Relaxed surfaces of CsTe2Hf6Si10 (P-4m2)

Miller indices refer to the conventional cell with roughly a = 3.7 Å, c = 27.1 Å. A slab's termination, or an adsorbate's site, needn't be the most stable one. Unless it was free, the lattice is the bulk crystal's, which may come from another functional.

A (001) slab (2 Cs, 12 Hf, 20 Si and 4 Te atoms), relaxed in r2SCAN+rVV10:
38
Lattice="5.1783 0 0 0 5.1783 0 0 0 43.4593" pbc="T T F"
Cs 0 0 8.25
Te 2.589 0 11
Te 0 2.589 11
Hf 2.589 2.589 12.433
Hf 0 0 12.457
Si 1.296 1.296 14.481
Si 3.882 1.296 14.478
Si 1.296 3.882 14.478
Si 3.882 3.882 14.481
Hf 2.589 0 16.593
Hf 0 2.589 16.593
Si 0 0 17.321
Si 2.589 2.589 17.323
Si 1.294 1.294 18.876
Si 3.884 3.884 18.876
Hf 3.884 1.294 19.636
Hf 1.294 3.884 19.636
Si 0 0 21.73
Si 2.589 0 21.73
Si 0 2.589 21.73
Si 2.589 2.589 21.729
Hf 1.295 1.295 23.824
Hf 3.883 3.883 23.824
Si 3.884 1.295 24.584
Si 1.295 3.884 24.584
Si 0 0 26.136
Si 2.589 2.589 26.139
Hf 2.589 0 26.866
Hf 0 2.589 26.866
Si 1.293 1.293 28.982
Si 3.886 1.293 28.978
Si 1.293 3.886 28.978
Si 3.886 3.886 28.982
Hf 0 0 31.026
Hf 2.589 2.589 31.002
Te 2.589 0 32.459
Te 0 2.589 32.459
Cs 2.589 2.589 35.209

A (112) slab (5 Cs, 30 Hf, 50 Si and 10 Te atoms), relaxed in r2SCAN+rVV10 with the first 31 atoms held:
95
Lattice="5.1783 0 0 0 27.57 0 0 0 28.4839" pbc="T T F"
Te 0 14.596 12.226
Si 1.295 22.576 12.434
Si 0 2.383 12.527
Hf 2.589 16.03 12.5
Hf 3.884 23.325 12.577
Hf 2.589 3.105 12.665
Hf 0 20.088 13.276
Hf 0 7.163 13.441
Si 2.589 20.81 13.414
Hf 1.295 27.438 13.364
Si 3.884 0.617 13.507
Te 2.589 8.597 13.715
Cs 0 11.353 14.242
Si 1.295 17.772 14.151
Si 3.884 17.775 14.152
Si 0 25.138 14.242
Si 2.589 25.138 14.242
Si 1.295 4.935 14.333
Si 3.884 4.931 14.332
Te 2.589 14.109 14.769
Hf 0 15.544 15.043
Si 3.884 22.09 14.977
Si 2.589 1.896 15.07
Hf 1.295 22.839 15.12
Hf 0 2.619 15.208
Hf 2.589 19.602 15.819
Hf 3.884 26.952 15.907
Si 1.295 0.131 16.05
Hf 2.589 6.677 15.984
Si 0 20.324 15.957
Te 0 8.111 16.258
Cs 5.172 12.483 7.959
Te 2.564 9.14 8.078
Si 3.869 1.624 8.325
Si 2.604 21.915 8.254
Hf 0.022 21.082 8.405
Hf 1.276 0.805 8.497
Hf 5.148 7.939 8.66
Si 1.276 18.745 9.133
Si 3.907 18.766 9.152
Si 5.165 26.017 9.201
Si 2.6 26.073 9.201
Si 1.302 5.746 9.322
Si 3.833 5.763 9.307
Te 2.587 15.143 9.411
Si 3.943 23.249 9.634
Si 2.54 2.956 9.727
Hf 5.174 16.543 10.017
Hf 5.132 3.495 10.143
Hf 1.344 23.768 10.057
Hf 3.903 0.376 10.846
Hf 2.58 20.641 10.75
Hf 2.572 7.607 10.888
Si 5.13 21.385 10.927
Si 1.343 1.141 11.021
Te 5.168 9.177 11.151
Cs 2.584 11.905 11.269
Si 1.287 18.281 11.604
Si 3.883 18.277 11.604
Si 0.022 25.627 11.693
Si 2.589 25.629 11.685
Si 1.272 5.39 11.8
Si 3.892 5.395 11.793
Si 1.272 17.317 16.684
Si 3.892 17.312 16.691
Si 2.589 24.648 16.799
Si 0.022 24.65 16.791
Si 1.287 4.426 16.88
Si 3.883 4.43 16.88
Cs 2.584 10.802 17.215
Te 5.168 13.53 17.333
Si 1.343 21.565 17.463
Si 5.13 1.322 17.557
Hf 2.572 15.1 17.596
Hf 3.903 22.331 17.638
Hf 2.58 2.066 17.734
Hf 5.132 19.212 18.341
Hf 1.344 26.508 18.427
Hf 5.174 6.164 18.467
Si 2.54 19.751 18.757
Si 3.943 27.028 18.85
Te 2.587 7.563 19.073
Si 3.833 16.944 19.176
Si 1.302 16.961 19.162
Si 3.907 3.941 19.332
Si 2.6 24.204 19.283
Si 5.165 24.26 19.283
Si 1.276 3.962 19.351
Hf 5.148 14.768 19.824
Hf 1.276 21.902 19.987
Hf 0.022 1.625 20.079
Si 2.604 0.792 20.23
Si 3.869 21.083 20.159
Te 2.564 13.567 20.406
Cs 5.172 10.224 20.525

A (113) slab (5 Cs, 30 Hf, 50 Si and 10 Te atoms), relaxed in r2SCAN+rVV10 with the first 33 atoms held:
95
Lattice="5.1783 0 0 2.5892 28.1713 0 0 0 28.756" pbc="T T F"
Si 3.884 18.701 12.412
Si 6.473 18.705 12.413
Hf 1.295 0.228 12.5
Si 3.884 0.961 12.711
Te 5.178 14.998 12.697
Hf 2.589 16.402 13.1
Hf 5.178 7.486 13.236
Si 2.589 26.03 13.168
Si 5.178 26.03 13.168
Te 2.589 8.89 13.638
Si 6.473 22.927 13.624
Hf 3.884 23.66 13.835
Si 1.295 5.187 13.923
Si 3.884 5.183 13.922
Hf 5.178 20.373 14.239
Si 2.589 2.094 14.383
Cs 5.178 11.587 14.412
Si 2.589 21.08 14.441
Hf 5.178 2.801 14.585
Si 3.884 17.991 14.902
Si 6.473 17.987 14.901
Hf 6.473 27.685 14.989
Si 1.295 0.247 15.2
Te 2.589 14.284 15.186
Hf 5.178 15.688 15.588
Hf 2.589 6.772 15.724
Si 2.589 25.316 15.656
Si 5.178 25.316 15.656
Te 5.178 8.176 16.127
Si 3.884 22.213 16.113
Hf 6.473 22.946 16.324
Si 1.295 4.469 16.411
Si 3.884 4.473 16.412
Te 2.587 9.92 8.067
Cs 5.175 13.301 8.213
Si 5.21 27.359 8.405
Si 2.647 27.483 8.404
Hf 5.174 8.673 8.549
Si 6.462 24.312 8.451
Hf 3.884 25.091 8.934
Si 1.3 6.418 9.02
Si 3.884 6.418 8.996
Si 2.661 22.549 9.228
Si 2.574 3.375 9.259
Hf 5.233 21.886 9.426
Hf 5.174 4.087 9.693
Si 1.234 1.465 9.757
Te 2.586 15.8 9.94
Si 3.918 19.447 9.973
Si 6.462 19.426 9.973
Hf 3.832 0.943 10.067
Hf 2.587 8.129 10.721
Hf 5.175 17.148 10.662
Si 2.576 26.716 10.718
Si 5.173 26.709 10.746
Te 5.181 9.673 11.138
Si 3.88 23.576 11.125
Hf 6.494 24.341 11.327
Si 1.282 5.834 11.445
Si 3.896 5.84 11.442
Cs 2.589 12.398 11.488
Si 5.245 2.659 11.844
Hf 2.594 21.146 11.752
Si 5.177 21.78 11.994
Hf 2.611 3.458 12.076
Si 5.174 1.414 16.815
Hf 2.587 19.712 16.759
Si 5.219 20.486 16.933
Hf 2.581 2.046 17.089
Cs 2.587 10.776 17.329
Si 3.892 17.325 17.385
Si 6.464 17.33 17.381
Hf 3.907 27.016 17.474
Si 6.469 27.786 17.649
Te 5.176 13.489 17.679
Hf 2.583 15.036 18.103
Hf 5.171 6.04 18.159
Si 2.604 24.601 18.189
Si 5.179 24.597 18.227
Hf 3.854 22.197 18.69
Si 1.268 3.768 18.844
Si 3.915 3.753 18.861
Te 2.585 7.388 18.884
Si 6.43 21.56 18.881
Hf 5.177 19.061 19.108
Hf 5.227 1.319 19.376
Si 2.652 0.66 19.578
Si 2.617 19.797 19.603
Si 3.878 16.745 19.812
Si 6.462 16.744 19.817
Hf 6.5 26.384 19.799
Hf 5.167 14.487 20.27
Si 3.89 27.075 20.327
Cs 5.175 9.894 20.602
Te 2.581 13.238 20.753

A (113) slab (5 Cs, 30 Hf, 50 Si and 10 Te atoms), relaxed in r2SCAN+rVV10 with the first 44 atoms held:
95
Lattice="5.1783 0 0 2.5892 28.1713 0 0 0 30.4905" pbc="T T F"
Si 2.589 26.03 12.413
Si 5.178 26.03 12.413
Hf 5.178 7.486 12.481
Te 2.589 8.89 12.884
Si 6.473 22.927 12.87
Hf 3.884 23.66 13.08
Si 1.295 5.187 13.169
Si 3.884 5.183 13.168
Hf 5.178 20.373 13.484
Si 2.589 2.094 13.628
Cs 5.178 11.587 13.658
Si 2.589 21.08 13.687
Hf 5.178 2.801 13.831
Si 3.884 17.991 14.148
Si 6.473 17.987 14.147
Hf 6.473 27.685 14.235
Si 1.295 0.247 14.445
Te 2.589 14.284 14.431
Hf 5.178 15.688 14.834
Si 2.589 25.316 14.902
Si 5.178 25.316 14.902
Hf 2.589 6.772 14.97
Te 5.178 8.176 15.373
Si 3.884 22.213 15.359
Hf 6.473 22.946 15.569
Si 1.295 4.469 15.656
Si 3.884 4.473 15.657
Hf 2.589 19.659 15.973
Si 5.178 1.38 16.117
Cs 2.589 10.873 16.147
Si 5.178 20.366 16.176
Hf 2.589 2.087 16.32
Si 3.884 17.273 16.636
Si 6.473 17.277 16.637
Hf 3.884 26.971 16.724
Te 5.178 13.57 16.92
Si 6.473 27.704 16.934
Hf 2.589 14.974 17.323
Si 2.589 24.602 17.391
Si 5.178 24.602 17.391
Hf 5.178 6.058 17.459
Si 6.473 21.499 17.848
Te 2.589 7.462 17.862
Hf 3.884 22.232 18.058
Si 1.3 6.341 8.376
Si 3.881 6.368 8.369
Si 2.581 3.482 8.476
Hf 5.146 4.091 8.959
Si 1.243 1.645 9.236
Hf 3.834 0.986 9.42
Si 2.547 26.708 9.947
Hf 2.6 8.042 10.011
Si 5.189 26.684 9.953
Cs 2.594 12.537 10.14
Te 5.189 9.567 10.188
Si 3.876 23.592 10.209
Si 1.292 5.807 10.737
Si 3.872 5.809 10.733
Hf 6.48 24.356 10.682
Si 5.24 21.846 10.988
Si 5.181 2.657 11.15
Hf 2.64 21.157 11.143
Hf 2.561 3.44 11.347
Si 3.862 18.69 11.697
Si 6.511 18.709 11.693
Hf 1.279 0.246 11.751
Te 5.174 15.047 11.771
Si 3.867 0.889 11.996
Hf 2.583 16.416 12.403
Si 1.289 3.711 18.162
Si 3.892 3.697 18.177
Hf 5.169 18.992 18.494
Hf 5.229 1.293 18.693
Si 2.622 19.768 18.673
Si 2.647 0.604 18.823
Si 3.874 16.609 19.115
Si 6.475 16.602 19.12
Hf 6.478 26.281 19.12
Cs 5.176 9.973 19.175
Te 2.585 12.729 19.399
Si 3.868 27.034 19.606
Hf 2.598 5.38 19.7
Hf 5.169 14.304 19.832
Si 2.556 23.945 19.864
Si 5.19 23.962 19.865
Hf 6.429 21.493 20.406
Si 3.827 20.838 20.598
Te 5.184 6.299 20.705
Hf 2.583 18.335 20.848
Si 5.2 19.093 21.339
Si 3.865 16.007 21.544
Si 6.467 16.011 21.541
Hf 2.579 13.75 21.98
Cs 2.585 9.254 22.407
Te 5.17 12.479 22.487

A (112) slab (5 Cs, 30 Hf, 50 Si and 10 Te atoms), relaxed in r2SCAN+rVV10 with the first 41 atoms held:
95
Lattice="5.1783 0 0 0 27.57 0 0 0 29.9832" pbc="T T F"
Cs 2.589 12.812 12.449
Si 0 26.597 12.449
Si 2.589 26.597 12.449
Si 1.295 6.39 12.539
Si 3.884 6.394 12.539
Te 0 15.568 12.976
Hf 2.589 17.003 13.25
Si 1.295 23.549 13.184
Si 0 3.355 13.276
Hf 3.884 24.298 13.327
Hf 2.589 4.078 13.414
Hf 0 21.06 14.026
Hf 1.295 0.841 14.113
Hf 0 8.135 14.19
Si 2.589 21.783 14.164
Si 3.884 1.59 14.257
Te 2.589 9.57 14.465
Si 1.295 18.744 14.901
Si 3.884 18.748 14.902
Cs 0 12.326 14.992
Si 0 26.111 14.992
Si 2.589 26.111 14.992
Si 1.295 5.908 15.082
Si 3.884 5.904 15.082
Te 2.589 15.082 15.519
Si 3.884 23.062 15.727
Si 2.589 2.869 15.819
Hf 0 16.517 15.793
Hf 1.295 23.812 15.87
Hf 0 3.592 15.957
Hf 2.589 20.574 16.569
Hf 3.884 0.354 16.656
Hf 2.589 7.649 16.733
Si 0 21.297 16.707
Si 1.295 1.103 16.8
Te 0 9.084 17.008
Si 1.295 18.262 17.445
Si 3.884 18.258 17.444
Cs 2.589 11.84 17.535
Si 0 25.625 17.535
Si 2.589 25.625 17.535
Si 0.004 4.158 8.052
Hf 2.563 4.907 8.517
Te 2.582 10.182 8.818
Si 3.82 2.483 8.949
Cs 0.004 13.469 8.959
Hf 1.245 1.845 9.209
Hf 5.171 8.978 9.357
Si 0.017 27.015 9.95
Si 2.555 27.022 9.91
Si 1.275 6.796 10.003
Si 3.877 6.791 9.992
Si 3.91 19.801 10.05
Si 1.274 19.86 10.044
Te 2.601 16.134 10.242
Si 3.921 23.992 10.512
Si 2.591 3.694 10.776
Hf 0.02 17.589 10.775
Hf 5.147 4.487 10.889
Hf 1.305 24.745 10.87
Si 0.077 22.154 11.247
Hf 3.892 1.337 11.553
Hf 2.586 8.607 11.625
Hf 2.663 21.65 11.552
Si 1.291 1.997 11.771
Te 5.176 10.156 11.885
Si 1.307 19.263 12.409
Si 3.896 19.251 12.418
Si 1.307 5.389 17.574
Si 3.896 5.401 17.565
Te 5.176 14.497 18.098
Si 1.291 22.655 18.212
Hf 2.663 3.002 18.431
Hf 2.586 16.045 18.358
Hf 3.892 23.315 18.43
Si 0.077 2.498 18.736
Hf 5.147 20.166 19.094
Hf 1.305 27.477 19.113
Hf 0.02 7.063 19.208
Si 2.591 20.958 19.208
Si 3.921 0.66 19.472
Te 2.601 8.518 19.741
Si 1.274 4.792 19.939
Si 3.91 4.851 19.933
Si 1.275 17.856 19.98
Si 3.877 17.862 19.991
Si 0.017 25.208 20.034
Si 2.555 25.2 20.074
Hf 5.171 15.674 20.626
Hf 1.245 22.807 20.775
Cs 0.004 11.183 21.024
Si 3.82 22.169 21.035
Te 2.582 14.47 21.165
Hf 2.563 19.745 21.466
Si 0.004 20.494 21.931

A (111) slab (4 Cs, 24 Hf, 40 Si and 8 Te atoms), relaxed in r2SCAN+rVV10 with the first 28 atoms held:
76
Lattice="5.1783 0 0 2.5892 27.2028 0 0 0 26.5807" pbc="T T F"
Cs 5.178 12.985 11.458
Hf 1.295 1.468 11.657
Si 3.884 2.227 11.73
Te 2.589 15.779 11.725
Hf 5.178 17.232 11.864
Si 1.295 6.604 12.148
Si 3.884 6.6 12.148
Hf 2.589 21.345 12.257
Si 5.178 22.077 12.327
Si 2.589 26.463 12.746
Si 5.178 26.463 12.746
Si 2.589 3.647 13.166
Hf 5.178 4.379 13.236
Si 3.884 19.121 13.345
Si 6.473 19.124 13.345
Hf 2.589 8.492 13.629
Te 5.178 9.946 13.768
Si 6.473 23.497 13.763
Hf 3.884 24.256 13.836
Cs 2.589 12.739 14.035
Hf 3.884 1.222 14.234
Si 1.295 1.981 14.307
Te 5.178 15.532 14.302
Hf 2.589 16.986 14.441
Si 1.295 6.353 14.725
Si 3.884 6.357 14.725
Hf 5.178 21.098 14.834
Si 2.589 21.831 14.904
Cs 2.595 13.253 7.923
Te 5.167 9.93 8.086
Si 6.49 19.701 8.403
Si 3.864 19.767 8.405
Si 6.503 23.918 8.515
Hf 2.577 8.835 8.789
Hf 3.895 24.631 8.853
Si 1.274 2.497 9.023
Te 5.189 16.069 8.954
Hf 3.859 1.701 9.238
Hf 2.603 17.58 9.339
Si 2.65 22.105 9.364
Si 1.27 6.718 9.653
Si 3.875 6.701 9.657
Hf 5.24 21.681 9.733
Si 2.585 26.676 10.149
Si 5.175 26.672 10.124
Si 5.119 3.924 10.335
Hf 2.531 4.529 10.673
Si 3.89 19.393 10.83
Si 6.478 19.392 10.828
Hf 5.166 8.716 11.022
Te 2.582 10.292 11.156
Si 3.825 23.654 11.207
Hf 6.453 24.453 11.294
Si 2.584 26.212 15.272
Si 5.181 26.212 15.252
Si 5.125 3.29 15.696
Hf 2.576 4.064 15.806
Si 3.891 18.923 15.942
Si 6.456 18.915 15.941
Hf 5.175 8.221 16.153
Hf 6.424 23.972 16.391
Te 2.586 9.701 16.545
Si 3.822 23.334 16.622
Hf 1.337 0.984 16.794
Hf 5.175 16.804 16.777
Si 3.931 1.517 17.176
Si 1.284 6.1 17.228
Si 3.914 6.081 17.227
Hf 2.57 20.921 17.278
Te 2.586 15.629 17.376
Si 5.164 21.665 17.625
Cs 5.175 12.42 17.657
Si 2.588 25.977 17.705
Si 5.179 25.986 17.674
Hf 5.195 3.823 18.173
Si 2.603 3.016 18.423

A (110) slab (4 Cs, 24 Hf, 40 Si and 8 Te atoms), relaxed in r2SCAN+rVV10 with the first 38 atoms held:
76
Lattice="5.1783 0 0 0 27.0793 0 0 0 25.4421" pbc="T T F"
Hf 3.884 2.094 10.779
Si 1.295 2.856 10.779
Si 1.295 7.249 10.779
Si 3.884 7.253 10.779
Si 1.295 19.827 10.779
Si 3.884 19.83 10.779
Si 3.884 24.223 10.779
Hf 1.295 24.986 10.779
Si 0 0 12.074
Si 2.589 0 12.074
Si 0 4.406 12.074
Hf 2.589 5.142 12.074
Hf 0 9.273 12.074
Te 2.589 10.734 12.074
Cs 0 13.54 12.074
Te 2.589 16.346 12.074
Hf 0 17.806 12.074
Hf 2.589 21.937 12.074
Si 0 22.673 12.074
Hf 1.295 2.094 13.368
Si 3.884 2.856 13.368
Si 3.884 7.249 13.368
Si 1.295 7.253 13.368
Si 1.295 19.83 13.368
Si 3.884 19.827 13.368
Si 1.295 24.223 13.368
Hf 3.884 24.986 13.368
Si 0 0 14.663
Si 2.589 0 14.663
Si 2.589 4.406 14.663
Hf 0 5.142 14.663
Hf 2.589 9.273 14.663
Te 0 10.734 14.663
Cs 2.589 13.54 14.663
Te 0 16.346 14.663
Hf 2.589 17.806 14.663
Hf 0 21.937 14.663
Si 2.589 22.673 14.663
Si 3.845 2.922 8.073
Si 1.334 24.158 8.073
Hf 1.273 2.164 8.337
Si 1.313 7.07 8.35
Si 3.866 20.009 8.35
Hf 3.905 24.915 8.337
Si 3.869 7.145 8.351
Cs 2.589 13.54 8.393
Si 1.31 19.934 8.351
Si 2.513 4.59 9.143
Si 2.665 22.489 9.143
Te 5.169 10.696 9.285
Te 0.009 16.383 9.285
Si 0 0 9.429
Si 2.589 0 9.439
Hf 5.104 5.043 9.516
Hf 2.578 9.185 9.491
Hf 2.601 17.895 9.491
Hf 0.074 22.037 9.516
Hf 3.934 2.135 15.951
Si 1.288 7.207 15.973
Si 3.902 7.216 15.975
Si 1.276 19.864 15.975
Si 3.891 19.872 15.973
Hf 1.244 24.944 15.951
Si 1.358 2.756 16.234
Si 3.82 24.324 16.234
Hf 0.005 9.236 17.005
Hf 5.173 17.843 17.005
Si 0 0 17.085
Si 2.589 0 17.092
Hf 2.61 5.095 17.112
Hf 2.569 21.984 17.112
Si 0.017 4.323 17.387
Si 5.162 22.757 17.387
Te 2.594 10.392 17.702
Te 2.585 16.688 17.702
Cs 0 13.54 18.203

A (103) slab (4 Cs, 24 Hf, 40 Si and 8 Te atoms), relaxed in r2SCAN+rVV10 with the first 31 atoms held:
76
Lattice="3.6616 0 0 0 29.2225 0 0 0 30.5539" pbc="T T F"
Si 1.831 2.591 12.573
Si 0 27.052 12.617
Hf 1.831 18.264 13.003
Hf 0 13.747 13.147
Si 0 23.717 13.239
Hf 0 4.464 13.332
Hf 1.831 29.17 13.476
Si 1.831 15.623 13.908
Hf 1.831 25.657 14.026
Hf 0 21.089 14.149
Si 0 1.9 14.268
Te 1.831 11.706 14.294
Cs 0 8.417 14.936
Si 1.831 23.029 14.936
Si 0 27.8 14.896
Si 0 18.257 14.976
Te 1.831 5.129 15.578
Si 0 14.931 15.603
Si 1.831 19.694 15.559
Si 1.831 1.215 15.966
Si 0 25.675 16.01
Hf 1.831 16.887 16.396
Hf 0 12.371 16.54
Si 0 22.34 16.633
Hf 0 3.087 16.725
Hf 1.831 27.794 16.869
Si 1.831 14.247 17.301
Hf 1.831 24.28 17.42
Hf 0 19.712 17.542
Si 0 0.523 17.661
Te 1.831 10.329 17.687
Si 0 21.305 8.19
Si 1.831 22.677 8.67
Si 0 17.593 8.914
Si 0 28.645 9.209
Si 1.831 3.849 9.276
Hf 1.831 19.71 9.581
Si 0 25.008 9.923
Hf 0 5.629 10.047
Hf 0 15.191 9.951
Hf 1.831 1.241 10.146
Si 1.831 17.083 10.489
Hf 1.831 27.066 10.63
Te 1.831 13.096 10.764
Hf 0 22.44 10.81
Si 0 3.2 10.892
Cs 0 9.862 10.965
Si 0 19.597 11.531
Si 1.831 24.425 11.499
Si 0 29.096 11.503
Te 1.831 6.598 12.062
Si 1.831 21.028 12.146
Si 0 16.328 12.295
Si 1.831 21.656 18.312
Si 0 26.469 18.306
Si 0 16.91 18.388
Cs 0 7.025 18.623
Te 1.831 3.713 18.993
Si 1.831 18.353 18.966
Si 0 13.526 19.052
Si 0 24.356 19.382
Si 1.831 29.026 19.426
Hf 1.831 15.516 19.722
Hf 0 10.928 19.957
Si 0 20.932 20.064
Hf 0 1.728 20.276
Hf 1.831 26.337 20.255
Si 1.831 12.959 20.625
Hf 0 18.363 20.835
Hf 1.831 22.926 20.753
Si 0 28.353 20.935
Te 1.831 9.069 21.267
Si 1.831 20.313 21.607
Si 0 24.745 21.682
Te 1.831 2.239 22.425
Cs 0 5.52 22.428

A (102) slab (3 Cs, 18 Hf, 30 Si and 6 Te atoms), relaxed in r2SCAN+rVV10 with the first 22 atoms held:
57
Lattice="3.6616 0 0 0 28.0521 0 0 0 28.449" pbc="T T F"
Si 1.831 18.187 12.332
Si 1.831 25.662 12.457
Si 1.831 5.089 12.583
Hf 0 7.04 13.111
Si 0 20.931 13.074
Si 0 0.367 13.203
Te 1.831 14.345 13.19
Si 1.831 22.427 13.479
Hf 1.831 2.574 13.8
Si 0 17.705 14.098
Cs 0 11.158 14.225
Si 0 25.184 14.225
Si 0 4.608 14.35
Hf 1.831 19.743 14.649
Hf 1.831 27.205 14.771
Te 1.831 7.972 15.259
Hf 0 15.277 15.338
Si 0 1.386 15.375
Hf 0 22.685 15.445
Si 1.831 17.231 15.867
Si 1.831 24.706 15.992
Si 1.831 4.133 16.118
Te 1.831 9.463 7.885
Si 1.831 5.882 9.132
Hf 0 7.958 9.513
Si 0 22.122 9.499
Si 0 1.541 9.629
Cs 0 12.066 9.754
Si 1.831 23.526 9.817
Hf 1.831 3.479 10.336
Si 0 18.533 10.686
Si 0 5.541 10.79
Si 0 26.062 10.792
Hf 1.831 20.72 11.121
Hf 1.831 0.15 11.232
Te 1.831 8.93 11.649
Si 0 2.267 11.85
Hf 0 16.259 11.957
Hf 0 23.62 11.952
Hf 0 6.054 16.506
Si 0 20.044 16.605
Si 0 27.511 16.729
Te 1.831 13.393 16.809
Si 1.831 21.527 17.024
Hf 1.831 1.579 17.359
Si 0 16.781 17.666
Si 0 3.786 17.767
Si 0 24.225 17.802
Hf 1.831 18.831 18.091
Hf 1.831 26.278 18.254
Cs 0 10.256 18.704
Hf 0 14.368 18.941
Hf 0 21.777 18.882
Si 0 0.176 18.952
Si 1.831 16.479 19.32
Si 1.831 23.782 19.414
Te 1.831 12.865 20.555

A (101) slab (3 Cs, 18 Hf, 30 Si and 6 Te atoms), relaxed in r2SCAN+rVV10 with the first 22 atoms held:
57
Lattice="3.6616 0 0 0 27.3257 0 0 0 26.8898" pbc="T T F"
Te 1.831 10.392 11.443
Si 1.831 24.005 11.436
Si 0 26.835 11.819
Hf 1.831 1.584 12.099
Te 1.831 15.953 12.195
Si 0 3.876 12.409
Si 0 19.402 12.661
Si 1.831 6.697 12.79
Hf 1.831 21.494 12.944
Hf 0 8.699 13.061
Hf 0 24.515 13.352
Cs 0 12.927 13.633
Si 1.831 26.59 13.633
Si 0 2.094 14.016
Hf 0 17.155 14.205
Hf 1.831 4.36 14.322
Si 1.831 19.161 14.476
Si 0 6.447 14.604
Si 0 21.978 14.857
Te 1.831 9.901 15.071
Si 1.831 23.514 15.064
Si 0 26.344 15.447
Si 0 27.274 8.293
Te 1.831 16.755 8.471
Hf 1.831 2.06 8.579
Si 0 4.105 8.645
Si 0 20.033 9.184
Si 1.831 7.163 9.273
Cs 0 13.65 9.262
Hf 1.831 22.031 9.393
Hf 0 9.062 9.639
Hf 0 24.992 9.777
Si 1.831 27.057 9.943
Si 0 2.552 10.416
Hf 0 17.64 10.488
Hf 1.831 4.753 10.639
Si 1.831 19.698 10.809
Si 0 6.87 10.98
Si 0 22.469 11.225
Hf 1.831 1.14 15.77
Si 0 3.367 16.014
Te 1.831 15.289 15.98
Si 0 18.977 16.266
Si 1.831 6.181 16.464
Hf 1.831 21.073 16.575
Hf 0 8.227 16.789
Hf 0 24.012 16.934
Si 1.831 26.118 17.103
Hf 0 16.789 17.584
Si 0 1.785 17.769
Hf 1.831 3.823 17.835
Cs 0 12.186 18.028
Si 1.831 18.688 17.97
Si 0 5.843 18.088
Si 0 21.549 18.591
Te 1.831 9.109 18.809
Si 1.831 22.933 18.87
